Relaxed structures from a DFT study of the 180° domain wall on (11-20) in wurtzite Ga0.933Sc0.067N

They can include metastable forms and reference structures, such as a clean host or a free molecule. Learned potentials proposed many of the starting structures, and made any amorphous part.

The alloy with the wall at one place (Ga112N120Sc8), relaxed in r2SCAN+rVV10:
240
Lattice="10.3777 0 0 0 11.0809 0.0025 0.0009 2.7748 24.1066" pbc="T T T"
Ga 7.454 4.864 0.827
N 8.074 8.488 0.823
Sc 7.551 10.435 0.826
N 8.057 3.04 0.854
N 2.85 3.067 0.876
Ga 4.831 3.067 0.906
Ga 10.042 3.067 0.871
N 0.272 4.88 0.856
Ga 2.244 4.875 0.868
N 5.466 4.88 0.861
N 2.847 8.601 0.852
Ga 4.836 8.622 0.853
Ga 10.043 8.573 0.851
N 0.203 10.428 0.856
Ga 2.226 10.41 0.864
N 5.448 10.42 0.861
N 8.099 5.846 2.343
N 0.292 2.122 2.438
Ga 2.23 2.12 2.437
N 2.853 5.829 2.432
Ga 4.799 5.822 2.406
Ga 10.029 5.83 2.411
Ga 7.417 7.648 2.398
N 0.293 7.663 2.433
Ga 2.233 7.668 2.427
N 5.463 7.652 2.399
N 2.866 11.36 2.434
Ga 4.824 11.358 2.427
N 8.099 0.325 2.546
Ga 10.029 0.294 2.472
N 5.471 2.111 2.457
Ga 7.427 2.119 2.452
N 2.848 3.041 4.039
Ga 4.8 3.041 4.032
Ga 10.035 3.029 4.044
N 0.254 4.897 4.035
Ga 2.223 4.893 4.032
N 5.374 4.878 3.988
Sc 7.445 4.906 4.048
N 2.879 8.588 4.026
Ga 4.836 8.578 3.992
N 8.063 8.589 4.001
Ga 10.017 8.594 4.02
N 0.294 10.431 4.046
Ga 2.245 10.432 4.039
N 5.462 10.43 4.033
N 8.099 2.968 4.055
Ga 7.423 10.438 4.067
N 5.502 7.605 5.524
N 0.286 2.119 5.644
Ga 2.234 2.123 5.641
N 5.47 2.131 5.611
Ga 7.43 2.1 5.643
N 2.845 5.823 5.635
Ga 4.805 5.795 5.582
N 0.271 7.682 5.619
Ga 2.219 7.675 5.622
Ga 7.445 7.681 5.611
N 2.873 11.36 5.634
Ga 4.83 11.388 5.616
Ga 10.022 11.36 5.636
Ga 10.045 5.835 5.654
N 8.119 5.882 5.733
N 8.074 11.349 5.656
N 5.503 4.85 7.126
Ga 4.838 3.034 7.21
N 8.067 3.047 7.232
Ga 10.02 3.044 7.235
N 2.879 3.051 7.232
N 0.27 4.887 7.241
Ga 2.219 4.892 7.236
Ga 7.447 4.895 7.241
N 2.799 8.597 7.23
Sc 4.875 8.63 7.211
N 8.035 8.621 7.21
Ga 10.008 8.601 7.217
N 0.264 10.448 7.241
Ga 2.216 10.45 7.237
N 5.504 10.584 7.237
Ga 7.443 10.482 7.256
N 0.289 2.134 8.832
Ga 2.241 2.133 8.831
Ga 7.42 2.142 8.829
N 5.464 2.17 8.85
N 2.802 5.819 8.838
Ga 10.006 5.811 8.837
N 0.246 7.662 8.811
Ga 2.198 7.665 8.823
Ga 7.46 7.691 8.823
N 2.875 11.369 8.831
Ga 4.831 11.412 8.845
N 8.072 11.401 8.84
Ga 10.021 11.379 8.835
Sc 4.879 5.787 8.861
N 8.031 5.81 8.871
N 5.525 7.724 8.922
N 8.11 8.684 10.332
N 8.077 3.02 10.432
Ga 10.02 3.04 10.436
N 2.876 3.052 10.436
N 0.272 4.878 10.429
Ga 2.215 4.886 10.443
N 2.861 8.598 10.421
Ga 10.033 8.624 10.391
Ga 2.24 10.445 10.432
N 0.298 10.451 10.426
N 5.468 10.464 10.441
Ga 7.423 10.476 10.419
Ga 4.826 3.032 10.482
Ga 7.439 4.841 10.481
Ga 4.82 8.628 10.473
N 5.507 4.825 10.568
N 0.278 2.111 12.004
Ga 2.255 2.095 12
N 5.465 2.097 12.033
Ga 7.445 2.094 12.011
N 8.087 5.725 12.033
N 2.848 5.826 12.011
Ga 4.843 5.847 12.048
Ga 10.051 5.813 12.007
Ga 2.245 7.643 11.992
N 0.229 7.662 11.978
N 5.411 7.676 12.041
Sc 7.52 7.671 12.022
N 2.865 11.364 12.009
Ga 4.844 11.382 12.022
N 8.06 11.365 12.018
Ga 10.039 11.382 12
N 2.328 3.049 13.703
N 7.505 3.042 13.717
Ga 0.351 3.062 13.705
Ga 5.526 3.074 13.716
Ga 8.149 4.833 13.734
Ga 2.922 4.867 13.717
N 4.897 4.88 13.725
N 10.129 4.865 13.708
Ga 0.323 8.614 13.681
N 2.304 8.595 13.696
Ga 5.527 8.633 13.725
Ga 2.919 10.411 13.713
N 4.898 10.432 13.72
N 10.111 10.441 13.714
Ga 8.13 10.455 13.749
N 7.493 8.673 13.812
N 10.058 7.605 15.18
Ga 2.957 2.125 15.277
N 4.901 2.12 15.279
Ga 8.147 2.135 15.286
N 10.096 2.146 15.277
Ga 0.366 5.805 15.263
N 2.312 5.83 15.283
Ga 5.55 5.819 15.267
N 7.497 5.817 15.281
Ga 2.972 7.662 15.261
N 4.919 7.656 15.264
Ga 8.128 7.655 15.294
Ga 0.363 11.401 15.275
N 2.313 11.37 15.285
Ga 5.546 11.372 15.274
N 7.488 11.399 15.3
N 4.906 4.882 16.839
Ga 0.36 3.063 16.879
N 2.313 3.055 16.873
Ga 5.55 3.056 16.859
N 7.506 3.063 16.871
Ga 2.956 4.895 16.873
Ga 8.146 4.902 16.88
N 10.1 4.907 16.88
Sc 0.311 8.598 16.877
N 2.379 8.599 16.863
Ga 5.559 8.584 16.853
N 7.541 8.595 16.911
Ga 2.976 10.445 16.88
N 4.933 10.439 16.879
Ga 8.121 10.472 16.889
N 10.06 10.559 16.88
N 4.905 2.143 18.444
Ga 5.545 5.784 18.426
N 4.898 7.606 18.386
Ga 2.953 2.138 18.469
Ga 8.145 2.143 18.46
N 10.098 2.16 18.484
Ga 0.358 5.794 18.5
N 2.307 5.814 18.47
N 7.504 5.814 18.475
Ga 2.957 7.652 18.454
Ga 8.146 7.654 18.517
Ga 0.356 11.406 18.478
N 2.309 11.378 18.462
Ga 5.547 11.404 18.462
N 7.501 11.384 18.487
N 10.088 7.61 18.582
Ga 5.542 3.038 20.046
N 7.498 3.057 20.041
N 4.877 4.85 19.982
Ga 0.366 3.048 20.085
N 2.315 3.039 20.08
Ga 2.941 4.882 20.055
Ga 8.163 4.892 20.065
N 10.117 4.881 20.098
Ga 0.377 8.599 20.104
N 2.351 8.604 20.071
Sc 5.501 8.638 20.07
N 7.575 8.617 20.09
Ga 2.934 10.485 20.073
Ga 8.167 10.461 20.072
N 10.124 10.455 20.073
N 4.869 10.592 20.073
N 7.585 5.857 21.649
Ga 8.14 13.22 21.63
Ga 0.377 5.824 21.688
N 2.34 5.815 21.684
Sc 5.513 5.796 21.711
Ga 2.921 7.682 21.713
Ga 8.193 7.681 21.671
N 10.142 7.671 21.703
Ga 0.364 11.376 21.682
N 2.306 11.383 21.685
Ga 5.548 11.411 21.69
N 7.503 11.376 21.673
Ga 2.954 13.217 21.691
N 4.903 13.24 21.684
N 10.088 13.206 21.673
N 4.839 7.719 21.772
N 7.503 3.131 23.134
Ga 0.323 3.076 23.245
Ga 8.157 4.911 23.22
N 7.501 8.585 23.227
Ga 8.136 10.384 23.224
N 10.117 10.432 23.239
N 2.292 3.051 23.264
Ga 5.528 3.06 23.272
Ga 2.91 4.863 23.294
N 10.132 4.902 23.268
Ga 0.347 8.624 23.269
N 2.315 8.62 23.279
Ga 5.517 8.65 23.288
Ga 2.93 10.43 23.25
N 4.913 10.467 23.258
N 4.875 4.826 23.382

The alloy with the wall at one place (Ga112N120Sc8), relaxed in r2SCAN+rVV10:
240
Lattice="10.3777 0 -0.001 0 11.0809 0.0021 -0.0014 2.774 24.1054" pbc="T T T"
N 2.861 3.054 0.847
Ga 10.035 3.064 0.84
N 0.271 4.867 0.827
N 2.895 8.607 0.837
Ga 10.036 8.613 0.824
N 8.057 3.022 0.859
Ga 4.838 3.059 0.866
Ga 7.43 4.819 0.882
Ga 2.25 4.867 0.855
N 5.453 4.864 0.889
Ga 4.864 8.623 0.862
N 0.27 10.431 0.852
Ga 2.252 10.412 0.854
N 5.473 10.43 0.865
Ga 7.45 10.443 0.895
N 8.063 8.651 0.96
N 0.323 7.597 2.309
N 2.88 0.29 2.416
Ga 4.823 0.283 2.42
Ga 10.018 0.316 2.414
N 0.284 2.143 2.415
Ga 2.228 2.125 2.417
N 5.469 2.11 2.427
Ga 7.417 2.122 2.433
N 2.878 5.811 2.426
Ga 4.82 5.815 2.424
N 8.063 5.822 2.423
Ga 10.015 5.796 2.388
Ga 2.251 7.644 2.382
N 5.453 7.651 2.414
N 8.068 0.303 2.456
Ga 7.4 7.661 2.458
N 2.865 3.048 4.018
Ga 4.82 3.051 4.004
N 8.065 3.058 4.013
Ga 10.018 3.057 4.018
N 0.273 4.902 4.016
Ga 2.225 4.892 4.021
N 5.469 4.875 3.988
Ga 7.422 4.894 4.019
N 2.827 8.586 4.019
Ga 4.809 8.579 3.998
N 7.999 8.595 4.045
Sc 10.068 8.59 4.009
N 5.441 10.431 4.022
Ga 7.401 10.438 4.032
Ga 2.249 10.467 4.024
N 0.313 10.554 4.023
N 5.468 7.6 5.532
Ga 2.23 2.135 5.621
N 5.464 2.137 5.587
Ga 7.418 2.134 5.595
N 0.28 2.155 5.626
N 2.867 5.803 5.622
Ga 4.827 5.777 5.573
N 8.068 5.814 5.61
Ga 10.016 5.791 5.638
Ga 2.228 7.646 5.647
Ga 7.413 7.648 5.613
N 2.871 11.372 5.63
Ga 4.825 11.397 5.602
N 8.066 11.378 5.605
Ga 10.018 11.402 5.621
N 0.288 7.607 5.719
N 5.497 4.842 7.125
N 2.869 3.048 7.224
Ga 4.826 3.033 7.189
N 8.063 3.036 7.184
Ga 10.011 3.042 7.226
N 0.255 4.878 7.239
Ga 2.207 4.886 7.22
Ga 7.435 4.875 7.187
N 2.794 8.6 7.238
Sc 4.867 8.636 7.212
N 8.027 8.609 7.21
Ga 10.002 8.594 7.245
N 0.248 10.452 7.221
Ga 2.202 10.45 7.22
Ga 7.443 10.484 7.211
N 5.506 10.587 7.21
N 0.288 2.12 8.819
Ga 2.235 2.127 8.829
Ga 7.413 2.136 8.778
N 5.464 2.153 8.822
N 2.783 5.823 8.826
Sc 4.854 5.792 8.85
N 8.038 5.835 8.795
Ga 10.002 5.822 8.83
N 0.239 7.668 8.847
Ga 2.182 7.668 8.837
Ga 7.451 7.683 8.831
N 2.87 11.37 8.816
Ga 4.82 11.406 8.822
N 8.064 11.378 8.827
Ga 10.011 11.371 8.834
N 5.527 7.714 8.912
N 8.075 3.113 10.277
Ga 4.852 3.05 10.423
N 2.869 3.055 10.409
Ga 10.039 3.076 10.377
N 0.241 4.895 10.414
Ga 2.218 4.864 10.406
Ga 7.457 4.897 10.394
N 2.849 8.595 10.404
Ga 4.834 8.633 10.428
N 8.077 8.599 10.386
Ga 10.044 8.63 10.412
N 0.278 10.44 10.399
Ga 2.257 10.418 10.389
N 5.433 10.447 10.382
Ga 7.417 10.385 10.368
N 5.492 4.824 10.518
Ga 2.931 2.101 12.115
N 4.946 2.104 12.122
Sc 8.045 2.129 12.076
N 10.148 2.134 12.086
Ga 0.317 5.848 12.119
N 2.298 5.822 12.108
N 7.531 5.834 12.119
Ga 2.917 7.632 12.106
N 4.893 7.639 12.102
Ga 8.121 7.656 12.084
N 10.106 7.669 12.111
N 7.486 11.272 12.075
Ga 0.347 11.392 12.102
N 2.329 11.368 12.096
Ga 5.514 11.354 12.097
Ga 5.546 5.835 12.154
Ga 5.523 8.601 13.64
N 7.456 8.629 13.591
Ga 0.361 3.057 13.677
N 2.314 3.052 13.686
Ga 5.526 3.062 13.715
Ga 2.941 4.894 13.675
N 4.881 4.887 13.695
Ga 8.139 4.892 13.71
N 10.092 4.894 13.694
Ga 0.38 8.6 13.673
N 2.325 8.597 13.676
Ga 2.945 10.437 13.669
N 4.885 10.43 13.657
Ga 8.141 10.428 13.651
N 10.095 10.435 13.671
N 7.458 3.098 13.788
N 4.931 7.654 15.244
Ga 5.542 11.351 15.24
Ga 2.943 2.123 15.287
N 4.897 2.115 15.296
Ga 8.13 2.132 15.315
N 10.088 2.132 15.278
N 7.462 5.736 15.309
Ga 0.376 5.821 15.288
N 2.326 5.817 15.281
Ga 5.523 5.798 15.284
Ga 2.958 7.665 15.274
Sc 8.1 7.68 15.297
N 10.17 7.671 15.277
Ga 0.347 11.37 15.268
N 2.295 11.367 15.26
N 7.504 11.357 15.263
Ga 2.927 10.435 16.845
N 4.86 10.395 16.773
N 7.499 3.037 16.918
Ga 0.35 3.058 16.873
N 2.297 3.058 16.869
Ga 5.542 3.075 16.874
Ga 2.945 4.895 16.881
N 4.894 4.896 16.872
Ga 8.132 4.874 16.899
N 10.09 4.901 16.879
Ga 0.374 8.596 16.878
N 2.317 8.59 16.871
Ga 5.515 8.582 16.853
N 10.114 10.442 16.867
Ga 8.157 10.467 16.882
N 7.46 8.662 16.991
N 4.861 7.614 18.39
Ga 8.163 2.146 18.506
N 10.117 2.145 18.482
Ga 2.925 2.17 18.482
N 4.862 2.269 18.489
Ga 0.348 5.819 18.479
N 2.299 5.809 18.48
Ga 5.537 5.806 18.462
N 7.499 5.836 18.48
Ga 2.927 7.651 18.459
Ga 8.153 7.684 18.513
N 10.111 7.671 18.474
Ga 0.365 11.376 18.467
N 2.334 11.377 18.464
Sc 5.508 11.402 18.459
N 7.586 11.388 18.471
Ga 0.356 3.07 20.081
N 2.304 3.067 20.091
Ga 5.538 3.105 20.092
N 7.495 3.088 20.075
Ga 2.947 4.909 20.083
N 4.902 4.94 20.098
Ga 8.136 4.913 20.073
N 10.089 4.91 20.078
Ga 0.362 8.588 20.08
N 2.331 8.578 20.084
Sc 5.506 8.557 20.112
N 7.587 8.598 20.123
N 10.143 10.447 20.072
Ga 2.906 10.45 20.091
Ga 8.185 10.453 20.054
N 4.832 10.483 20.155
N 7.465 11.445 21.555
Ga 0.356 5.817 21.686
N 2.296 5.814 21.686
Ga 5.545 5.8 21.727
N 7.495 5.805 21.677
Ga 2.921 7.648 21.717
Ga 8.172 7.627 21.703
N 10.12 7.659 21.684
Ga 0.361 11.383 21.681
N 2.309 11.385 21.692
Ga 5.53 11.417 21.675
Ga 2.946 13.224 21.686
N 4.892 13.245 21.689
Ga 8.136 13.243 21.66
N 10.087 13.217 21.67
N 4.847 7.59 21.805
Ga 0.332 3.077 23.247
N 10.093 4.885 23.248
Ga 2.958 10.427 23.246
N 10.105 10.445 23.233
N 2.309 3.062 23.258
Ga 5.53 3.071 23.269
N 7.511 3.051 23.265
Ga 2.928 4.87 23.254
N 4.909 4.868 23.283
Ga 8.116 4.865 23.252
N 7.489 8.469 23.273
Ga 0.339 8.634 23.252
N 2.322 8.623 23.268
Ga 5.509 8.57 23.298
N 4.99 10.437 23.273
Sc 8.002 10.433 23.268

The alloy with the wall at one place (Ga112N120Sc8), relaxed in r2SCAN+rVV10:
240
Lattice="10.3777 0 0 0 11.0809 0 -0.0036 2.7787 24.1048" pbc="T T T"
N 2.86 3.053 0.846
Ga 10.034 3.064 0.841
N 0.27 4.867 0.827
N 2.893 8.606 0.836
Ga 10.034 8.613 0.825
N 8.056 3.022 0.861
Ga 4.837 3.058 0.865
Ga 7.428 4.819 0.882
Ga 2.249 4.866 0.855
N 5.452 4.863 0.886
Ga 4.863 8.622 0.861
N 0.268 10.431 0.853
Ga 2.251 10.411 0.854
N 5.472 10.43 0.865
Ga 7.449 10.443 0.896
N 8.062 8.651 0.961
N 0.321 7.597 2.309
N 2.877 0.289 2.416
Ga 4.821 0.281 2.42
Ga 10.016 0.316 2.415
N 0.282 2.143 2.416
Ga 2.226 2.124 2.415
N 5.468 2.108 2.425
Ga 7.415 2.122 2.435
N 2.876 5.811 2.425
Ga 4.818 5.814 2.42
N 8.061 5.822 2.423
Ga 10.013 5.796 2.389
Ga 2.248 7.643 2.381
N 5.451 7.65 2.413
N 8.066 0.303 2.458
Ga 7.398 7.661 2.458
N 2.863 3.047 4.016
Ga 4.819 3.049 4.002
N 8.062 3.058 4.018
Ga 10.015 3.057 4.021
N 0.271 4.902 4.016
Ga 2.223 4.891 4.021
N 5.467 4.873 3.982
Ga 7.419 4.894 4.018
N 2.825 8.585 4.018
Ga 4.807 8.576 3.998
N 7.995 8.595 4.046
Sc 10.064 8.591 4.011
N 5.438 10.428 4.022
Ga 7.398 10.438 4.035
Ga 2.247 10.466 4.024
N 0.31 10.555 4.024
N 5.466 7.596 5.532
Ga 2.224 2.131 5.614
N 5.463 2.131 5.581
Ga 7.416 2.131 5.599
N 0.274 2.157 5.629
N 2.863 5.801 5.622
Ga 4.822 5.776 5.565
N 8.067 5.814 5.609
Ga 10.015 5.793 5.636
Ga 2.221 7.642 5.641
Ga 7.408 7.647 5.612
N 2.867 11.368 5.631
Ga 4.821 11.395 5.6
N 8.062 11.376 5.61
Ga 10.012 11.404 5.62
N 0.282 7.61 5.719
N 5.497 4.824 7.1
N 2.869 3.05 7.212
Ga 4.818 3.029 7.182
N 8.067 3.041 7.194
Ga 10.011 3.048 7.237
N 0.266 4.878 7.237
Ga 2.217 4.884 7.231
Ga 7.427 4.87 7.183
N 2.78 8.601 7.234
Sc 4.847 8.639 7.21
N 8.029 8.615 7.209
N 0.247 10.449 7.219
Ga 2.194 10.447 7.226
Ga 7.437 10.483 7.224
N 5.507 10.582 7.209
Ga 9.998 8.598 7.254
N 0.277 2.128 8.805
Ga 2.257 2.106 8.791
N 5.425 2.148 8.799
Ga 7.407 2.122 8.755
N 2.805 5.817 8.818
Sc 4.915 5.793 8.829
N 8.009 5.831 8.775
Ga 10.021 5.843 8.795
Ga 2.205 7.636 8.803
N 0.214 7.667 8.836
Ga 7.457 7.667 8.796
N 2.85 11.366 8.797
Ga 4.833 11.418 8.797
N 8.055 11.393 8.81
Ga 10.034 11.402 8.802
N 5.486 7.716 8.879
N 7.471 3.126 10.402
Ga 0.359 3.09 10.505
N 2.337 3.056 10.497
Ga 5.503 3.062 10.523
Ga 2.916 4.877 10.532
Ga 8.102 4.907 10.494
N 10.086 4.898 10.504
Ga 0.323 8.62 10.527
N 2.302 8.595 10.503
Ga 5.561 8.64 10.549
N 7.543 8.59 10.491
Ga 2.927 10.404 10.498
N 4.903 10.436 10.488
Ga 8.13 10.399 10.494
N 10.11 10.441 10.502
N 4.88 4.841 10.637
Ga 2.958 2.122 12.076
N 4.924 2.102 12.103
Sc 8.112 2.133 12.062
N 10.178 2.13 12.082
Ga 0.345 5.828 12.081
N 2.292 5.83 12.093
Ga 5.545 5.822 12.13
N 7.498 5.825 12.097
Ga 2.949 7.664 12.068
N 4.895 7.659 12.08
Ga 8.146 7.666 12.063
N 10.093 7.666 12.097
Ga 5.528 11.338 12.067
N 7.46 11.276 12.058
Ga 0.384 11.365 12.07
N 2.327 11.36 12.072
N 7.464 8.625 13.596
Ga 0.378 3.056 13.69
N 2.331 3.051 13.683
Ga 5.522 3.059 13.713
Ga 2.946 4.899 13.684
N 4.89 4.894 13.706
Ga 8.137 4.886 13.705
N 10.098 4.897 13.685
Ga 0.381 8.598 13.681
N 2.332 8.594 13.672
Ga 5.524 8.603 13.655
Ga 2.949 10.441 13.675
N 4.892 10.438 13.66
Ga 8.138 10.431 13.657
N 10.099 10.44 13.667
N 7.462 3.081 13.768
N 4.932 7.653 15.248
Ga 5.542 11.352 15.24
Ga 2.947 2.126 15.284
N 4.901 2.116 15.297
Ga 8.13 2.133 15.311
N 10.09 2.133 15.28
N 7.466 5.729 15.304
Ga 0.374 5.819 15.283
N 2.326 5.82 15.283
Ga 5.526 5.796 15.289
Ga 2.958 7.667 15.272
Sc 8.101 7.676 15.299
N 10.172 7.67 15.279
Ga 0.347 11.369 15.265
N 2.296 11.37 15.26
N 7.506 11.358 15.265
Ga 2.928 10.436 16.845
N 4.861 10.397 16.775
N 7.5 3.037 16.914
Ga 0.352 3.058 16.875
N 2.299 3.058 16.869
Ga 5.543 3.077 16.875
Ga 2.946 4.896 16.882
N 4.895 4.897 16.877
Ga 8.135 4.873 16.898
N 10.092 4.901 16.878
Ga 0.376 8.596 16.879
N 2.318 8.591 16.871
Ga 5.515 8.584 16.857
N 10.116 10.442 16.868
Ga 8.159 10.466 16.883
N 7.461 8.662 16.992
N 4.862 7.615 18.392
Ga 8.164 2.147 18.504
N 10.118 2.145 18.484
Ga 2.926 2.171 18.482
N 4.863 2.269 18.489
Ga 0.349 5.819 18.478
N 2.299 5.81 18.48
Ga 5.538 5.807 18.465
N 7.5 5.836 18.479
Ga 2.928 7.652 18.459
Ga 8.154 7.684 18.514
N 10.112 7.671 18.475
Ga 0.366 11.376 18.467
N 2.334 11.378 18.464
Sc 5.509 11.402 18.46
N 7.587 11.388 18.47
Ga 0.357 3.07 20.082
N 2.304 3.067 20.091
Ga 5.538 3.106 20.092
N 7.495 3.088 20.073
Ga 2.948 4.909 20.083
N 4.902 4.94 20.099
Ga 8.137 4.913 20.072
N 10.09 4.91 20.078
Ga 0.363 8.588 20.08
N 2.331 8.579 20.084
Sc 5.506 8.557 20.113
N 7.588 8.598 20.123
N 10.144 10.447 20.073
Ga 2.906 10.451 20.091
Ga 8.186 10.453 20.054
N 4.831 10.483 20.155
N 7.465 11.445 21.554
Ga 0.355 5.817 21.686
N 2.295 5.813 21.686
Ga 5.544 5.8 21.728
N 7.495 5.805 21.676
Ga 2.92 7.648 21.716
Ga 8.172 7.627 21.703
N 10.12 7.659 21.685
Ga 0.36 11.383 21.681
N 2.309 11.385 21.692
Ga 5.53 11.417 21.675
Ga 2.946 13.224 21.686
N 4.891 13.245 21.689
Ga 8.136 13.243 21.66
N 10.087 13.217 21.671
N 4.846 7.589 21.804
Ga 0.33 3.077 23.247
N 10.092 4.886 23.249
Ga 2.957 10.426 23.246
N 10.104 10.445 23.234
N 2.307 3.062 23.258
Ga 5.53 3.071 23.269
N 7.51 3.05 23.265
Ga 2.927 4.869 23.253
N 4.908 4.867 23.282
Ga 8.115 4.865 23.253
N 7.489 8.469 23.273
Ga 0.338 8.634 23.252
N 2.321 8.623 23.268
Ga 5.508 8.57 23.297
N 4.99 10.436 23.273
Sc 8.001 10.434 23.268

The alloy with the wall at one place (Ga112N120Sc8), relaxed in r2SCAN+rVV10:
240
Lattice="10.3777 0 0 0 11.0809 0 -0.0036 2.7787 24.1048" pbc="T T T"
Ga 10.04 3.064 0.845
N 0.276 4.867 0.831
N 2.9 8.607 0.841
Ga 10.041 8.613 0.829
N 8.062 3.022 0.864
N 2.867 3.054 0.85
Ga 4.843 3.058 0.87
Ga 7.435 4.819 0.886
Ga 2.256 4.866 0.859
N 5.458 4.864 0.893
Ga 4.869 8.622 0.866
N 0.275 10.431 0.857
Ga 2.258 10.411 0.858
N 5.478 10.43 0.87
Ga 7.455 10.443 0.9
N 8.068 8.651 0.965
N 0.328 7.597 2.313
N 2.885 0.29 2.42
Ga 4.828 0.283 2.425
Ga 10.023 0.316 2.418
N 0.289 2.143 2.419
Ga 2.233 2.125 2.42
N 5.474 2.11 2.432
Ga 7.422 2.122 2.438
N 2.883 5.811 2.429
Ga 4.825 5.814 2.428
N 8.068 5.822 2.428
Ga 10.02 5.796 2.393
Ga 2.255 7.644 2.385
N 5.458 7.651 2.418
N 8.073 0.303 2.461
Ga 7.405 7.661 2.462
N 2.87 3.048 4.02
Ga 4.825 3.051 4.009
N 8.069 3.058 4.019
Ga 10.022 3.057 4.023
N 0.277 4.902 4.02
Ga 2.229 4.892 4.024
N 5.474 4.875 3.992
Ga 7.426 4.893 4.023
N 2.832 8.586 4.022
Ga 4.813 8.579 4.002
N 8.003 8.595 4.049
Sc 10.072 8.59 4.014
N 5.445 10.431 4.028
Ga 7.406 10.438 4.038
Ga 2.254 10.467 4.028
N 0.318 10.554 4.026
N 5.473 7.599 5.536
Ga 2.235 2.136 5.622
N 5.469 2.138 5.592
Ga 7.423 2.133 5.601
N 0.284 2.155 5.629
N 2.871 5.802 5.624
Ga 4.83 5.777 5.576
N 8.072 5.814 5.614
Ga 10.02 5.79 5.642
Ga 2.231 7.646 5.648
Ga 7.417 7.647 5.617
N 2.876 11.372 5.633
Ga 4.83 11.398 5.609
N 8.071 11.377 5.61
Ga 10.023 11.402 5.625
N 0.291 7.607 5.722
N 5.502 4.841 7.127
N 2.876 3.05 7.224
Ga 4.834 3.03 7.199
N 8.066 3.035 7.192
Ga 10.016 3.039 7.231
N 0.259 4.876 7.243
Ga 2.213 4.889 7.226
Ga 7.441 4.876 7.194
N 2.796 8.601 7.239
Sc 4.868 8.638 7.214
N 8.031 8.61 7.213
N 0.254 10.45 7.223
Ga 2.209 10.453 7.226
Ga 7.448 10.486 7.22
N 5.511 10.589 7.22
Ga 10.007 8.592 7.253
N 0.294 2.12 8.82
Ga 2.243 2.127 8.819
Ga 7.42 2.142 8.789
N 5.459 2.165 8.841
N 2.79 5.822 8.828
Sc 4.867 5.787 8.85
N 8.033 5.827 8.804
Ga 10.005 5.821 8.829
Ga 2.186 7.67 8.832
Ga 7.451 7.683 8.826
N 2.875 11.364 8.823
Ga 4.833 11.406 8.831
N 8.064 11.374 8.835
Ga 10.015 11.367 8.831
N 0.235 7.673 8.855
N 5.521 7.718 8.912
N 8.109 3.117 10.3
N 2.856 3.057 10.429
Ga 10.032 3.069 10.394
N 0.267 4.906 10.437
Ga 2.207 4.898 10.44
Ga 7.445 4.909 10.435
N 2.868 8.594 10.422
N 8.074 8.586 10.412
N 0.292 10.427 10.413
Ga 2.234 10.433 10.419
Ga 7.416 10.409 10.414
N 5.461 10.452 10.425
Ga 4.814 3.038 10.472
Ga 4.817 8.616 10.46
Ga 10.013 8.597 10.455
N 5.512 4.828 10.554
N 0.211 2.126 12.008
Ga 2.227 2.104 11.999
N 5.413 2.107 12.038
Sc 7.518 2.12 12.002
N 2.858 5.821 12.01
Ga 4.845 5.83 12.041
N 8.06 5.838 12.021
Ga 10.036 5.854 12.014
Ga 2.262 7.64 11.997
N 5.435 7.648 12.007
Ga 7.418 7.649 11.964
N 0.282 7.665 12.017
N 8.093 11.265 11.978
N 2.835 11.37 11.996
Ga 4.825 11.386 11.992
Ga 10.06 11.353 11.991
N 7.476 8.64 13.619
N 2.296 3.048 13.705
Ga 0.321 3.075 13.723
Ga 5.528 3.069 13.727
Ga 2.916 4.86 13.714
N 4.889 4.868 13.726
Ga 8.124 4.877 13.739
N 10.105 4.896 13.718
Ga 0.376 8.618 13.718
N 2.353 8.597 13.697
Ga 5.506 8.627 13.68
Ga 2.924 10.422 13.704
N 4.898 10.436 13.677
Ga 8.141 10.407 13.694
N 10.127 10.429 13.713
N 7.504 3.089 13.805
N 4.931 7.647 15.249
Ga 5.549 11.355 15.235
Ga 2.952 2.124 15.276
N 4.904 2.115 15.293
Ga 8.139 2.127 15.329
N 10.086 2.125 15.298
N 7.459 5.736 15.315
Ga 0.381 5.822 15.288
N 2.326 5.82 15.288
Ga 5.527 5.796 15.279
Ga 2.968 7.66 15.272
Sc 8.107 7.675 15.293
N 10.173 7.665 15.288
Ga 0.361 11.374 15.276
N 2.302 11.375 15.27
N 7.506 11.362 15.271
N 4.869 10.396 16.775
N 7.502 3.037 16.927
Ga 0.359 3.06 16.885
N 2.306 3.056 16.869
Ga 5.546 3.078 16.877
Ga 2.952 4.894 16.887
N 4.899 4.898 16.876
Ga 8.138 4.873 16.905
N 10.095 4.901 16.884
Ga 0.381 8.597 16.887
N 2.324 8.589 16.873
Ga 5.523 8.582 16.858
Ga 2.937 10.433 16.852
N 10.122 10.442 16.877
Ga 8.165 10.464 16.89
N 7.468 8.66 16.992
N 4.867 7.615 18.393
Ga 8.168 2.147 18.512
N 10.123 2.144 18.49
Ga 2.932 2.17 18.484
N 4.867 2.269 18.491
Ga 0.353 5.819 18.483
N 2.304 5.809 18.483
Ga 5.542 5.806 18.465
N 7.504 5.837 18.484
Ga 2.933 7.652 18.462
Ga 8.158 7.684 18.515
N 10.117 7.67 18.48
Ga 0.372 11.375 18.474
N 2.34 11.376 18.468
Sc 5.514 11.402 18.462
N 7.593 11.388 18.475
Ga 0.362 3.07 20.087
N 2.31 3.067 20.094
Ga 5.543 3.105 20.095
N 7.5 3.088 20.08
Ga 2.953 4.909 20.087
N 4.908 4.94 20.101
Ga 8.142 4.913 20.077
N 10.095 4.91 20.084
Ga 0.368 8.588 20.085
N 2.337 8.578 20.087
Sc 5.511 8.557 20.116
N 7.593 8.598 20.126
N 10.149 10.447 20.079
Ga 2.912 10.45 20.095
Ga 8.191 10.452 20.059
N 4.838 10.483 20.158
N 7.471 11.445 21.559
Ga 0.361 5.817 21.69
N 2.301 5.813 21.689
Ga 5.55 5.8 21.731
N 7.501 5.805 21.681
Ga 2.926 7.648 21.721
Ga 8.178 7.627 21.707
N 10.125 7.659 21.689
Ga 0.366 11.383 21.686
N 2.315 11.385 21.696
Ga 5.536 11.417 21.679
Ga 2.952 13.224 21.689
N 4.897 13.245 21.692
Ga 8.142 13.243 21.665
N 10.093 13.217 21.676
N 4.852 7.589 21.808
Ga 2.964 10.427 23.25
N 10.11 10.444 23.239
Ga 0.337 3.077 23.252
N 2.314 3.062 23.261
Ga 5.536 3.071 23.273
N 7.516 3.05 23.269
Ga 2.934 4.87 23.258
N 4.914 4.868 23.287
Ga 8.121 4.865 23.256
N 10.098 4.885 23.253
N 7.494 8.469 23.277
Ga 0.344 8.634 23.256
N 2.327 8.623 23.272
Ga 5.514 8.57 23.302
N 4.996 10.437 23.277
Sc 8.007 10.433 23.272
